Relaxed structures from a DFT study of the gas-phase protolysis Al(CH3)2Cl + HCOOH → Al(HCOO)(CH3)2 + HCl

They can include metastable forms and fragments. Learned potentials proposed many of the starting structures.

The reactants' complex (1 Al, 3 C, 1 Cl, 8 H and 2 O atoms, singlet), relaxed in ωB97X-D3(BJ):
15
pbc="F F F"
Al -0.154 -0.419 0.344
C 1.463 -0.933 1.3
H 1.226 -1.593 2.153
H 1.997 -0.059 1.71
H 2.168 -1.482 0.653
C -1.28 -1.617 -0.698
H -1.794 -2.344 -0.046
H -0.696 -2.197 -1.434
H -2.064 -1.072 -1.25
Cl -1.389 0.972 1.562
O 0.486 0.861 -0.968
C 0.345 2.069 -1.165
H 0.848 2.552 -2.02
O -0.361 2.882 -0.451
H -0.796 2.379 0.31
